Relaxed structures: amorphous SiO2/HfO2 with an oxide layer of 75% Be and 25% Al

Each slab has the added oxide between SiO2 below and HfO2 above. Learned potentials melted, quenched and relaxed it. DFT then relaxed only its middle, for up to 12 steps.

A slab (Al2Be6Hf24O105Si24), relaxed in r2SCAN:
161
Lattice="10.5 0 0 0 10.5 0 0 0 28" pbc="T T F"
O 3.771 7.743 5.311
O 9.585 5.311 5.415
O 9.465 2.635 5.538
O 9.933 0.17 5.59
O 1.26 6.575 5.588
O 5.697 9.625 5.592
O 1.648 9.165 5.689
O 7.476 1.032 5.952
Si 2.315 7.725 6.008
O 9.752 8.157 5.968
O 6.062 6.858 6.083
Si 5.131 8.196 6.098
Si 10.224 6.617 6.153
Si 9.016 1.282 6.306
O 4.958 1.707 6.289
Si 9.757 3.975 6.343
Si 0.182 9.459 6.305
Si 6.038 0.501 6.415
O 5.662 4.224 6.657
O 0.708 3.971 7.06
Si 4.71 3.021 7.227
O 3.136 3.356 7.255
Si 5.891 5.716 7.257
O 8.655 4.036 7.532
O 2.402 7.455 7.618
O 9.818 6.382 7.724
O 4.741 8.423 7.669
O 9.345 1.273 7.926
O 0.458 9.829 7.881
O 6.136 0.165 7.975
Si 1.774 3.389 8.125
O 4.539 5.926 8.148
O 7.151 5.95 8.246
Si 8.667 5.42 8.366
Si 3.788 7.325 8.425
O 1.317 1.88 8.556
Si 0.189 0.711 8.715
O 5.104 2.772 8.771
O 1.826 4.3 9.422
O 7.987 9.585 9.512
Si 6.545 10.328 9.5
O 9.082 5.424 9.925
O 3.615 7.706 9.981
O 10.347 0.175 10.199
O 6.605 1.25 10.288
Si 5.347 2.28 10.279
O 5.466 9.437 10.325
O 9.873 8.017 10.506
Si 9.227 9.509 10.56
O 3.985 1.588 10.724
Si 9.863 6.441 10.941
Si 1.976 4.724 10.977
Si 4.36 8.579 11.133
O 5.718 3.554 11.228
O 0.847 5.873 11.218
O 3.425 5.251 11.268
Be 3.135 0.679 11.438
Be 4.821 4.904 11.506
O 3.161 9.619 11.776
O 1.72 3.411 11.921
O 8.644 9.905 11.994
Be 6.577 4.292 12.335
O 9.008 6.381 12.292
O 5.82 5.585 12.41
O 4.861 7.907 12.461
O 2.367 1.016 12.78
O 7.832 4.176 13.246
Si 2.149 2.599 13.251
Si 8.296 0.102 13.413
O 7.511 1.502 13.425
Si 2.842 10.014 13.459
Si 8.475 5.673 13.627
Be 8.118 2.786 13.977
O 3.538 2.968 13.978
Hf 5.18 6.753 14.095
O 7.336 9.454 14.142
O 4.279 10.134 14.134
O 7.418 6.766 14.224
O 9.632 0.237 14.277
O 0.944 2.644 14.273
O 1.612 9.428 14.26
O 9.713 5.459 14.627
Be 8.041 8.136 14.627
O 4.991 4.913 14.756
O 3.353 7.179 14.889
O 8.961 2.864 15.249
Al 0.11 9.618 15.175
Si 3.814 3.958 15.278
O 9.414 8.232 15.365
Hf 0.303 4.035 15.493
O 2.349 4.702 15.546
Hf 5.753 9.969 15.484
O 5.76 8.029 15.889
Hf 2.515 6.766 16.6
O 0.134 0.148 16.661
O 7.543 0.162 16.715
O 4.235 3.253 16.657
O 4.569 0.307 16.765
Hf 9.1 1.653 16.82
O 0.58 5.621 16.93
O 7.87 6.014 16.857
Hf 9.58 7.003 17.041
O 0.97 8.186 17.14
O 4.262 5.88 17.167
O 0.059 3.073 17.264
Al 5.246 7.327 17.628
O 3.626 8.242 17.664
O 7.935 2.896 17.927
O 9.148 8.541 18.311
Hf 4.057 4.248 18.406
Hf 7.51 4.91 18.428
O 5.939 8.815 18.439
Hf 0.488 9.726 18.39
Hf 4.16 9.999 18.43
Hf 7.594 9.847 18.575
O 2.383 3.252 18.7
Hf 0.834 4.384 18.695
O 2.267 0.069 18.879
O 9.346 0.61 18.861
Be 6.777 2.384 18.889
O 9.399 5.636 18.93
O 2.297 5.803 18.864
O 6.007 6.225 18.887
O 6.094 0.903 18.966
O 5.89 3.659 18.953
O 0.594 2.37 20.529
O 4.099 2.37 20.523
O 7.598 2.371 20.526
O 0.599 7.621 20.539
O 4.1 7.622 20.539
O 7.602 7.624 20.541
O 0.6 5.095 20.727
O 4.099 5.096 20.723
O 7.599 5.098 20.728
O 0.598 10.344 20.727
O 4.098 10.342 20.726
O 7.598 10.343 20.734
Hf 2.348 0.96 21.009
Hf 5.848 0.958 21.011
Hf 9.347 0.961 21.015
Hf 2.35 6.213 21.02
Hf 5.849 6.213 21.02
Hf 9.35 6.214 21.021
Hf 0.598 3.624 22.113
Hf 4.098 3.623 22.108
Hf 7.597 3.622 22.111
Hf 0.598 8.877 22.122
Hf 4.098 8.877 22.123
Hf 7.598 8.875 22.126
O 2.349 2.331 22.479
O 5.847 2.329 22.48
O 9.345 2.331 22.486
O 2.35 4.771 22.541
O 5.846 4.77 22.541
O 9.348 4.771 22.541
O 2.348 7.583 22.493
O 5.85 7.581 22.495
O 9.351 7.583 22.497
O 2.348 10.027 22.544
O 5.845 10.024 22.547
O 9.349 10.026 22.548

A slab (Al2Be6Hf24O105Si24), relaxed in r2SCAN:
161
Lattice="10.5 0 0 0 10.5 0 0 0 28" pbc="T T F"
O 0.125 0.099 5.25
O 0.422 7.996 5.307
O 2.744 9.601 5.457
O 8.546 9.056 5.553
O 8.246 1.367 5.674
Si 1.164 9.407 5.715
O 8.871 6.288 5.817
O 7.656 3.997 5.859
Si 9.131 0.048 5.956
Si 9.46 7.758 6.037
O 4.395 0.877 6.407
O 6.388 6.367 6.394
O 4.925 8.612 6.471
Si 7.702 5.45 6.593
Si 3.871 9.848 6.641
Si 7.792 2.586 6.664
O 3.899 6.18 7.114
O 3.931 3.467 7.218
Si 5.206 7.167 7.154
O 6.352 2.299 7.317
O 1.158 9.436 7.327
Si 4.771 2.083 7.45
O 9.299 10.493 7.586
O 9.624 7.905 7.673
O 8.867 2.793 7.875
Si 3.706 4.853 8.05
Si 10.282 9.322 8.133
O 7.91 5.144 8.198
O 3.472 9.816 8.229
O 2.251 5.004 8.748
O 5.641 7.363 8.72
O 4.45 1.598 8.963
Si 8.786 3.986 8.986
O 10.272 4.526 9.217
O 4.733 5.091 9.349
Si 4.134 0.076 9.495
O 10.313 9.629 9.73
Si 1.238 4.451 9.826
Si 4.956 6.61 10.028
O 5.359 9.741 10.143
O 7.846 9.027 10.29
O 1.562 2.942 10.43
O 8.188 3.493 10.393
O 3.032 0.255 10.639
O 3.643 7.069 10.808
Si 9.085 9.922 10.762
O 8.563 0.954 10.946
O 6.148 7.162 11.048
Si 6.402 8.777 10.963
O 1.346 5.432 11.087
Si 8.513 2.446 11.596
Si 1.156 2.494 11.926
O 10.072 2.632 12.135
Be 3.188 7.595 12.212
O 9.585 9.398 12.203
Si 2.72 10.323 12.151
O 2.195 8.855 12.322
O 6.42 9.34 12.499
O 1.803 1.162 12.586
Si 1.341 5.293 12.661
O 7.48 2.753 12.79
O 1.82 3.661 12.993
O 10.297 5.451 13.091
O 4.08 10.446 13.116
O 2.382 6.325 13.318
O 4.399 7.852 13.388
Si 5.346 9.227 13.718
Si 9.746 9.506 13.77
Al 7.146 3.865 14.132
O 6.125 5.281 14.145
O 10.102 0.528 14.179
Be 4.547 0.994 14.166
Be 2.429 2.774 14.288
O 10.495 8.173 14.356
O 3.923 2.358 14.455
O 8.993 3.861 14.636
Si 9.838 5.296 14.646
Al 5.267 6.714 14.573
O 5.652 0.078 14.801
O 8.443 9.206 14.789
O 6.067 8.272 14.983
O 8.76 6.398 15.142
Hf 2.027 7.182 15.215
O 1.352 2.604 15.403
Hf 9.944 1.941 15.488
O 6.369 3.002 15.533
O 0.709 5.576 15.457
O 2.261 9.088 15.502
Be 4.766 3.053 15.581
Si 9.168 7.915 15.61
O 4.014 6.697 15.89
Hf 6.8 9.687 16.379
O 8.406 0.796 16.648
O 10.359 8.148 16.748
O 3.891 3.457 16.797
O 8.004 8.059 16.904
O 0.451 0.77 16.958
O 9.216 3.327 17.04
O 3.006 0.585 17.212
Hf 7.288 2.479 17.329
Hf 1.621 9.459 17.321
Hf 1.964 2.374 17.435
O 2.108 7.281 17.362
O 5.997 0.951 17.575
O 5.295 9.066 17.645
O 1.473 4.299 17.816
Hf 4.098 7.434 17.953
Be 1.629 5.908 18.169
O 6.304 3.879 18.348
O 5.478 6.083 18.327
Be 6.811 5.376 18.512
Hf 4.388 0.317 18.574
Hf 9.614 0.584 18.646
Hf 4.329 4.232 18.586
Hf 9.371 7.749 18.565
Hf 10.091 4.133 18.691
O 0.181 6.117 18.737
O 0.498 2.26 18.935
O 3.105 9.198 18.933
O 0.266 9.378 18.867
O 3.06 5.812 19.043
O 8.193 5.806 18.993
O 8.294 2.181 19.123
O 3.413 2.334 19.056
O 8.264 9.481 19.088
O 4.281 0.584 20.718
O 9.534 0.585 20.73
O 4.282 4.091 20.723
O 9.533 4.087 20.731
O 4.281 7.583 20.72
O 9.534 7.582 20.73
O 1.754 0.584 20.916
O 7.006 0.585 20.92
O 1.752 4.087 20.91
O 7.007 4.085 20.92
O 1.751 7.581 20.916
O 7.005 7.585 20.922
Hf 2.871 2.336 21.198
Hf 8.124 2.335 21.21
Hf 2.872 5.835 21.203
Hf 8.123 5.837 21.214
Hf 2.869 9.333 21.2
Hf 8.121 9.335 21.212
Hf 0.289 0.583 22.311
Hf 5.532 0.584 22.304
Hf 0.289 4.084 22.311
Hf 5.535 4.085 22.308
Hf 0.287 7.582 22.314
Hf 5.531 7.584 22.308
O 1.436 2.337 22.727
O 4.239 2.336 22.672
O 6.68 2.335 22.732
O 9.493 2.335 22.685
O 1.436 5.83 22.734
O 4.237 5.843 22.681
O 6.679 5.833 22.736
O 9.491 5.84 22.691
O 1.437 9.331 22.733
O 4.238 9.336 22.673
O 6.68 9.335 22.736
O 9.494 9.336 22.683

A slab (Al2Be6Hf24O105Si24), relaxed in r2SCAN:
161
Lattice="10.5 0 0 0 10.5 0 0 0 28" pbc="T T F"
O 7.008 1.477 5.348
O 7.602 4.289 5.381
O 7.91 9.407 5.433
O 3.692 1.853 5.548
O 3.615 4.779 5.648
O 8.846 6.849 5.606
O 2.352 7.379 5.723
O 5.194 10.15 5.752
O 0.074 8.82 5.956
O 2.514 9.981 6.05
Si 6.789 10.482 5.992
Si 7.038 2.917 6.117
Si 9.007 8.393 6.159
Si 3.836 0.393 6.302
Si 3.943 3.288 6.302
Si 7.943 5.652 6.253
Si 1.629 8.667 6.444
Si 2.973 6.073 6.471
O 6.534 6.389 6.565
O 5.534 3.272 6.658
O 1.665 5.462 7.222
O 8.116 2.613 7.284
O 2.869 3.189 7.532
O 4.109 6.675 7.477
O 8.678 5.124 7.617
O 6.96 10.434 7.613
O 0.127 3.354 7.836
O 8.649 8.45 7.757
O 3.984 0.674 7.907
Si 5.672 6.67 7.896
Si 1.584 4.051 8
Si 9.042 3.619 8.131
O 1.655 8.47 8.07
Si 7.398 9.168 8.533
O 6.181 8.06 8.592
O 5.913 5.393 8.865
Si 3.715 0.574 9.536
O 1.867 4.472 9.512
Si 1.753 8.649 9.637
O 9.056 3.585 9.751
O 2.88 9.737 9.849
O 2.377 7.159 10.103
O 7.316 9.483 10.12
O 5.112 0.302 10.316
O 2.877 1.761 10.296
Be 1.391 5.644 10.269
Si 5.93 5.172 10.451
O 0.465 9.02 10.509
O 6.359 3.68 10.893
O 4.432 5.621 10.89
O 4.782 8.259 11.021
Si 5.886 9.533 10.977
Si 9.973 3.999 11.078
O 0.136 5.472 11.082
Si 3.709 7.041 11.129
O 6.944 6.152 11.324
O 0.611 2.856 11.421
Si 1.921 1.919 11.639
Si 0.267 9.774 11.996
O 1.422 0.446 12.08
O 9.331 10.417 12.114
Si 7.288 3.353 12.226
O 8.786 3.982 12.206
O 2.792 6.729 12.434
O 6.421 9.793 12.471
O 7.309 1.843 12.616
Be 8.033 0.464 12.668
O 2.851 2.484 12.897
Si 6.744 6.116 12.929
O 0.667 8.66 13.116
O 6.525 4.457 13.336
O 5.321 6.832 13.371
Al 1.51 7.267 13.632
Be 3.812 6.363 13.673
O 3.762 4.77 13.959
O 7.674 6.878 13.995
Be 6.543 9.745 13.965
Si 3.275 3.243 14.262
O 7.881 10.481 14.317
Be 5.281 4.426 14.523
O 3.021 7.403 14.609
O 0.666 6.213 14.807
O 4.741 2.87 15.025
Al 6.276 7.275 15.026
O 5.822 9.029 15.141
O 2 3.108 15.317
O 9.38 1.991 15.408
O 5.62 5.666 15.503
Si 8.322 0.801 15.6
Be 2.937 7.769 15.979
Hf 0.534 2.491 16.438
O 6.955 1.058 16.522
Hf 0.262 6.114 16.656
O 1.614 7.971 16.79
O 9.074 10.455 16.812
O 1.263 0.565 16.911
O 6.705 7.478 16.927
O 9.995 4.227 16.983
O 4.119 7.735 16.989
O 9.529 7.669 17.01
O 4.309 0.596 17.066
O 6.876 4.033 17.132
Hf 5.451 2.439 17.197
O 4.263 4.144 17.239
Hf 5.465 9.359 17.159
Hf 0.232 9.384 17.427
Hf 5.634 5.695 17.471
O 1.802 5.8 18.042
O 1.698 2.61 18.213
Hf 2.792 0.711 18.452
Hf 8.403 4.143 18.481
Hf 8.13 7.588 18.506
O 6.936 9.452 18.514
Hf 8.041 0.717 18.57
Hf 2.87 4.169 18.601
Hf 2.839 7.698 18.593
O 6.747 2.18 18.796
O 9.397 2.307 18.879
O 7.069 5.857 18.873
O 1.684 9.432 18.87
O 4.119 2.327 18.981
O 9.518 5.901 18.96
O 4.185 5.995 19.032
O 4.208 9.327 18.95
O 9.477 9.359 19.041
O 3.056 0.635 20.645
O 8.306 0.618 20.644
O 3.057 4.129 20.638
O 8.306 4.119 20.639
O 3.056 7.637 20.641
O 8.306 7.622 20.642
O 0.336 0.628 20.84
O 5.586 0.626 20.837
O 0.336 4.126 20.84
O 5.585 4.126 20.834
O 0.334 7.631 20.841
O 5.585 7.629 20.836
Hf 4.47 2.377 21.123
Hf 9.721 2.375 21.126
Hf 4.474 5.878 21.12
Hf 9.723 5.875 21.125
Hf 4.469 9.378 21.127
Hf 9.72 9.378 21.129
Hf 1.806 0.631 22.231
Hf 7.055 0.621 22.229
Hf 1.811 4.128 22.226
Hf 7.058 4.121 22.224
Hf 1.808 7.631 22.228
Hf 7.057 7.622 22.227
O 3.104 2.384 22.6
O 8.351 2.37 22.597
O 3.107 5.881 22.592
O 5.913 5.875 22.648
O 8.355 5.865 22.597
O 3.102 9.382 22.602
O 8.351 9.366 22.603
O 0.661 2.38 22.656
O 5.909 2.374 22.651
O 0.666 5.88 22.651
O 0.659 9.383 22.657
O 5.908 9.374 22.655

A slab (Al2Be6Hf24O105Si24), relaxed in r2SCAN:
161
Lattice="10.5 0 0 0 10.5 0 0 0 28" pbc="T T F"
O 0.666 5.363 5.277
O 9.705 2.914 5.359
O 2.442 7.147 5.646
O 4.953 0.424 5.717
O 10.183 0.298 5.786
O 7.594 1.298 5.797
O 0.193 8.203 5.883
O 2.316 9.972 5.884
Si 9.18 1.547 6.136
Si 10.303 4.247 6.092
O 4.221 5.457 6.125
Si 0.956 6.766 6.1
O 5.508 2.968 6.253
O 4.506 8.368 6.345
Si 0.749 9.684 6.349
Si 6.073 1.426 6.399
O 6.653 5.391 6.39
Si 3.874 9.891 6.42
O 9.153 5.271 6.551
Si 3.725 6.947 6.583
Si 5.353 4.503 6.77
O 0.578 3.699 7.414
Si 7.882 5.614 7.396
O 9.308 1.839 7.734
O 0.909 6.389 7.699
O 6.154 0.969 7.965
O 7.91 7.113 8.046
O 0.769 9.697 7.982
O 3.804 10.355 7.984
O 3.369 6.848 8.179
O 5.13 4.514 8.391
Si 10.492 2.656 8.509
O 7.689 4.542 8.617
Si 4.909 0.551 8.934
O 1.204 1.643 8.887
Si 2.011 6.292 8.885
Si 0.728 0.098 9.314
Si 6.332 4.823 9.479
O 4.467 1.992 9.564
O 2.245 4.832 9.586
Si 7.588 7.504 9.585
O 7.279 9.122 9.698
O 9.922 3.397 9.812
O 9.719 10.36 9.899
O 6.486 6.369 10.041
O 1.591 7.308 10.07
O 4.964 10.116 10.269
O 8.931 7.714 10.542
O 1.694 10.21 10.533
Si 8.65 9.369 10.622
O 6.167 3.787 10.688
Si 4.99 2.7 10.925
Si 2.503 4.455 11.163
Si 10.087 3.519 11.41
O 3.716 3.479 11.519
Si 1.837 7.133 11.655
Si 4.889 0.065 11.827
O 1.168 3.76 11.757
O 5.577 1.546 11.914
O 2.832 5.874 11.897
O 9.308 4.843 11.962
O 8.433 9.921 12.114
Si 2.013 10.056 12.102
O 9.569 2.217 12.151
O 2.421 8.481 12.301
O 3.384 0.363 12.396
O 0.468 6.804 12.39
O 5.519 9.393 12.724
O 0.858 0.037 13.131
Si 9.913 5.824 13.087
Hf 9.082 0.781 13.388
O 9.039 6.87 13.981
O 5.969 7.121 14.07
Si 5.344 8.59 14.12
O 7.817 4.247 14.363
O 0.135 5.073 14.37
O 7.529 1.459 14.46
Be 0.67 9.954 14.632
O 3.805 8.62 14.734
Be 2.478 7.846 14.8
O 1.058 8.492 14.798
Be 0.451 3.666 14.935
Hf 7.383 5.983 14.947
O 9.904 2.549 15.068
Be 8.198 2.917 15.055
O 9.77 10.467 15.1
O 2.199 6.444 15.303
O 5.943 9.489 15.338
O 4.889 2.497 15.636
O 1.889 3.538 15.625
Hf 0.107 6.943 15.668
Be 10.297 1.254 15.923
O 1.4 0.544 16.111
Hf 6.438 0.874 16.105
Hf 3.009 1.852 16.06
Be 4.372 9.111 16.234
Al 2.304 5.116 16.401
O 8.681 6.55 16.494
O 7.641 2.741 16.647
O 6.508 5.202 16.6
O 4.216 0.146 16.71
O 7.66 10.265 17.142
O 0.774 5.634 17.22
Hf 5.411 3.661 17.291
O 3.834 5.037 17.267
O 4.11 8.038 17.308
O 0.585 8.308 17.395
O 10.065 1.478 17.554
O 3.277 2.327 17.881
Al 8.858 2.662 17.897
Hf 0.652 10.248 18.006
O 5.844 1.804 18.072
Hf 7.78 5.705 18.259
Hf 4.394 6.651 18.544
O 6.476 7.265 18.452
Hf 7.619 8.934 18.554
Hf 4.307 0.679 18.692
O 9.052 4.138 18.767
Hf 0.648 6.894 18.848
O 5.938 4.713 19.003
O 9.159 6.933 19.027
O 9.495 9.707 19.049
O 2.394 10.202 18.977
O 5.849 9.83 19.088
O 2.524 6.409 19.223
O 0.682 8.281 20.649
O 0.674 3.03 20.668
O 4.177 3.027 20.663
O 7.675 3.031 20.662
O 4.177 8.279 20.66
O 7.676 8.281 20.653
O 0.68 0.31 20.846
O 4.181 0.306 20.859
O 7.678 0.309 20.853
O 0.682 5.555 20.852
O 4.179 5.555 20.853
O 7.679 5.559 20.851
Hf 2.43 4.44 21.146
Hf 5.929 4.441 21.142
Hf 9.428 4.443 21.147
Hf 2.429 9.692 21.138
Hf 5.93 9.693 21.144
Hf 9.429 9.696 21.132
Hf 0.678 1.775 22.247
Hf 4.18 1.778 22.248
Hf 7.679 1.78 22.246
Hf 0.682 7.032 22.236
Hf 4.181 7.026 22.243
Hf 7.68 7.031 22.238
O 2.429 3.072 22.622
O 5.927 3.072 22.617
O 9.422 3.076 22.624
O 2.424 8.324 22.613
O 5.932 8.321 22.616
O 9.43 8.327 22.603
O 2.425 0.629 22.667
O 5.932 0.63 22.674
O 9.431 0.632 22.664
O 2.432 5.882 22.668
O 5.93 5.88 22.666
O 9.431 5.886 22.666

A slab (Al2Be6Hf24O105Si24), relaxed in r2SCAN:
161
Lattice="10.5 0 0 0 10.5 0 0 0 28" pbc="T T F"
O 9.567 7.525 5.173
O 6.724 8.22 5.151
O 1.742 6.793 5.628
O 4.538 7.1 5.672
Si 8.147 7.855 5.941
Si 5.357 8.448 6.09
Si 0.199 6.823 6.151
O 7.968 3.675 6.321
O 10.166 5.298 6.401
Si 3.17 6.574 6.401
O 4.016 9.436 6.432
O 6.979 1.038 6.613
O 5.403 3.307 6.601
O 3.407 5.007 6.652
O 8.493 9.266 6.723
O 7.877 6.436 6.785
Si 6.842 2.643 6.949
Si 8.683 5.002 7.007
O 6.141 8.973 7.447
Si 7.304 10.127 7.434
Si 4.506 4.257 7.568
O 0.11 7.643 7.553
O 3.148 7.397 7.805
Si 3.329 9.028 7.88
O 1.824 9.548 8.13
O 5.345 5.358 8.481
O 6.963 2.756 8.559
O 3.683 3.305 8.579
O 8.854 4.557 8.58
Si 0.592 8.653 8.717
O 7.638 0.006 8.961
O 9.391 1.949 9.207
O 4.172 9.455 9.196
O 10.077 9.801 9.2
Si 9.037 0.44 9.614
Si 8.933 3.386 9.719
Si 5.763 6.077 9.942
Si 3.348 2.56 10.009
O 7.202 6.808 10.007
O 1.109 7.863 10.013
O 2.517 1.198 10.107
Al 6.142 3.216 10.138
O 4.714 7.257 10.483
O 4.806 2.263 10.646
O 10.161 3.851 10.634
Si 4.703 8.884 10.598
O 2.424 3.738 10.69
O 7.771 2.895 10.913
O 5.808 4.771 10.855
Be 2.379 0.131 11.141
Be 7.865 7.391 11.192
O 6.166 9.439 11.151
O 8.79 0.402 11.255
Si 1.049 4.188 11.347
Si 0.487 7.258 11.377
O 9.382 7.776 11.351
O 0.989 5.782 11.5
O 3.563 9.537 11.634
Be 7.772 1.55 11.727
O 1.097 0.121 12.095
Hf 9.998 9.533 12.556
O 6.577 1.016 12.691
O 7.188 7.786 12.698
O 0.869 8.086 12.693
Si 6.63 9.609 12.742
O 0.994 3.615 12.826
Be 3.917 9.538 13.168
Be 1.507 0.163 13.626
O 5.338 9.421 13.643
O 8.122 9.868 13.603
O 5.835 3.288 13.748
O 9.796 1.901 13.891
Si 5.844 1.688 14.046
O 7.184 5.45 13.979
Si 0.728 2.69 14.069
Si 7.372 7.047 14.148
O 2.762 9.826 14.132
O 1.869 1.555 14.224
O 0.17 9.95 14.518
O 4.476 1.292 14.686
Si 6.015 4.571 14.67
O 8.848 7.298 14.752
Be 3.066 0.822 15.031
O 4.721 5.502 14.971
Hf 9.002 0.598 15.154
O 7.035 1.482 15.211
O 6.31 7.55 15.264
O 0.838 3.603 15.367
O 0.788 7.19 15.537
Hf 1.955 8.772 15.736
Si 4.935 6.883 15.821
O 3.636 7.784 15.83
Si 9.811 6.864 15.977
O 6.468 4.116 16.217
O 9.136 2.309 16.435
O 2.464 0.235 16.465
Al 7.428 2.677 16.483
O 9.515 5.372 16.607
O 8.966 10.393 17.082
Hf 0.573 3.955 17.214
O 2.027 5.254 17.37
O 5.288 6.465 17.386
O 9.399 7.624 17.387
O 1.566 8.664 17.792
O 5.548 9.599 17.841
O 0.814 2.005 18.029
O 4.703 2.636 18.05
O 7.208 2.135 18.117
Hf 1.885 0.216 18.339
Hf 5.287 4.477 18.287
Hf 9.254 1.752 18.538
O 9.426 3.742 18.558
Hf 8.836 5.865 18.606
Hf 8.824 9.168 18.622
Hf 5.535 0.926 18.681
Hf 2.136 6.697 18.724
Hf 5.483 7.961 18.884
O 7.542 7.618 18.979
O 3.647 0.274 19.246
O 7.046 4.988 19.157
O 0.243 5.84 19.216
O 3.615 7.908 19.245
O 10.444 10.379 19.229
O 3.756 5.231 19.255
O 7.422 10.471 19.307
O 1.949 1.324 20.861
O 5.461 1.325 20.858
O 8.954 1.331 20.858
O 1.958 6.574 20.853
O 5.453 6.576 20.856
O 8.953 6.579 20.853
O 1.955 4.044 21.049
O 5.454 4.046 21.046
O 8.953 9.302 21.049
O 8.954 4.051 21.053
O 1.952 9.296 21.05
O 5.453 9.298 21.055
Hf 0.205 5.163 21.336
Hf 3.704 5.162 21.336
Hf 7.203 5.165 21.336
Hf 0.203 10.416 21.342
Hf 3.703 10.411 21.341
Hf 7.203 10.417 21.343
Hf 1.953 2.577 22.444
Hf 5.455 2.579 22.44
Hf 8.954 2.578 22.445
Hf 1.952 7.824 22.439
Hf 5.452 7.825 22.442
Hf 8.952 7.829 22.438
O 0.201 1.283 22.819
O 3.706 1.282 22.811
O 7.208 1.284 22.818
O 0.206 6.532 22.807
O 3.704 6.53 22.811
O 7.202 6.533 22.81
O 0.205 3.726 22.867
O 3.704 3.724 22.866
O 7.201 3.727 22.865
O 0.201 8.974 22.866
O 3.7 8.972 22.869
O 7.204 8.975 22.868

A slab (Al2Be6Hf24O105Si24), relaxed in r2SCAN:
161
Lattice="10.5 0 0 0 10.5 0 0 0 28" pbc="T T F"
O 8.241 4.316 5.24
O 5.349 4.508 5.372
O 0.232 5.026 5.359
O 10.277 2.437 5.761
O 2.716 5.594 5.773
O 0.695 7.567 5.829
Si 9.689 3.949 5.945
O 0.072 10.287 6.008
Si 6.854 4.629 6.054
O 8.18 1.117 6.201
Si 1.188 6.043 6.177
O 2.595 9.152 6.188
Si 3.985 4.705 6.298
O 5.634 1.477 6.421
O 3.477 3.138 6.536
Si 0.996 9.025 6.496
Si 9.772 1.103 6.56
O 6.851 6.189 6.564
O 5.046 8.304 7.001
Si 7.044 1.832 7.116
Si 4.295 1.884 7.234
O 6.988 3.467 7.206
Si 3.743 9.258 7.337
O 4.532 5.652 7.548
Si 5.669 6.847 7.504
O 3.729 0.395 7.551
O 9.613 4.097 7.572
O 0.929 5.877 7.788
O 0.747 9.041 8.107
O 9.845 1.242 8.211
O 7.288 1.22 8.612
O 4.702 2.615 8.618
Si 10.188 5.199 8.611
O 3.22 8.6 8.73
O 8.946 6.193 8.895
O 6.398 7.083 8.929
Si 8.744 1.271 9.407
Si 1.738 9.109 9.374
Si 7.74 6.788 9.779
O 2.099 0.073 9.916
O 0.21 4.51 9.963
Si 4.827 2.532 10.242
O 8.886 2.615 10.333
O 9.136 10.499 10.327
O 0.621 8.526 10.448
O 8.387 8.082 10.477
O 5.296 3.991 10.698
O 3.348 2.188 10.826
O 0.793 2.076 10.916
O 7.165 5.813 10.923
Si 9.617 9.052 10.866
O 5.868 1.517 11.001
Si 10.248 3.297 10.956
Si 2.11 1.192 11.054
Si 5.765 5.264 11.523
O 4.451 6.262 11.462
O 4.365 10.153 11.939
O 2.734 8.175 12.34
Si 5.36 0.79 12.38
O 1.946 0.434 12.536
O 10.271 3.863 12.451
Si 3.35 6.749 12.539
O 9.664 9.132 12.493
Be 3.166 9.631 12.716
O 6.151 5.097 13.087
O 2.236 5.647 13.093
O 4.619 2.022 13.249
O 9.845 6.489 13.153
O 6.522 0.18 13.405
Al 0.448 5.166 13.366
Be 0.962 0.708 13.634
Si 9.43 7.961 13.601
O 7.766 7.973 13.893
O 4.263 6.757 13.993
Hf 6.383 6.511 14.431
Be 6.856 9.296 14.351
O 3.576 9.681 14.364
Be 6.877 0.906 14.801
Si 4.774 2.49 14.781
Be 3.949 8.17 14.828
O 0.437 1.076 14.919
O 10.244 8.39 14.908
O 0.903 4.828 15.068
O 6.298 2.245 15.214
O 5.633 8.313 15.233
O 4.302 3.972 15.328
Hf 2.812 5.632 15.273
O 2.525 7.668 15.451
O 7.249 10.163 15.622
O 3.774 1.516 15.682
Si 3.432 10.451 15.753
O 6.847 5.508 15.979
Hf 0.732 8.014 16.551
O 2.039 10.177 16.558
Al 6.195 9.264 16.785
Hf 0.389 1.17 16.872
O 1.649 2.896 16.934
O 4.238 5.999 16.905
O 4.415 9.788 16.911
O 9.529 2.853 16.994
O 1.73 6.062 16.996
O 9.786 6.416 16.997
Hf 0.363 4.534 17.246
Hf 5.613 4.477 17.203
O 10.058 9.795 17.219
O 7.305 8.102 17.65
O 6.345 2.583 17.887
O 6.629 10.479 18.144
Be 5.733 1.213 18.258
Hf 8.344 6.503 18.366
O 1.795 8.164 18.373
Hf 8.238 2.995 18.549
O 7.079 4.894 18.498
Hf 3.04 6.362 18.539
Hf 8.507 9.757 18.519
Hf 2.726 2.778 18.643
Hf 2.999 9.761 18.557
O 1.705 0.998 18.686
O 4.315 1.173 18.947
O 4.274 4.409 18.885
O 1.694 4.528 18.871
O 9.524 4.599 18.946
O 9.213 1.163 18.968
O 9.43 8.05 19.13
O 4.205 8.066 19.061
O 3.061 2.835 20.67
O 8.31 2.829 20.671
O 3.06 6.33 20.67
O 8.309 6.332 20.67
O 3.059 9.829 20.669
O 8.309 9.831 20.671
O 0.34 2.83 20.866
O 5.588 2.83 20.868
O 0.338 6.326 20.867
O 5.588 6.332 20.865
O 0.336 9.829 20.867
O 5.589 9.831 20.867
Hf 4.477 1.08 21.151
Hf 9.725 1.08 21.153
Hf 4.475 4.581 21.153
Hf 9.725 4.578 21.153
Hf 4.475 8.081 21.152
Hf 9.724 8.077 21.152
Hf 1.813 2.829 22.256
Hf 7.062 2.83 22.257
Hf 1.812 6.327 22.256
Hf 7.061 6.33 22.255
Hf 1.811 9.828 22.254
Hf 7.063 9.83 22.258
O 3.109 1.081 22.622
O 8.359 1.083 22.628
O 3.108 4.583 22.628
O 8.356 4.581 22.625
O 3.109 8.08 22.627
O 8.36 8.08 22.628
O 0.667 1.08 22.679
O 5.917 1.08 22.682
O 0.665 4.578 22.683
O 5.915 4.582 22.68
O 0.668 8.078 22.677
O 5.918 8.082 22.679
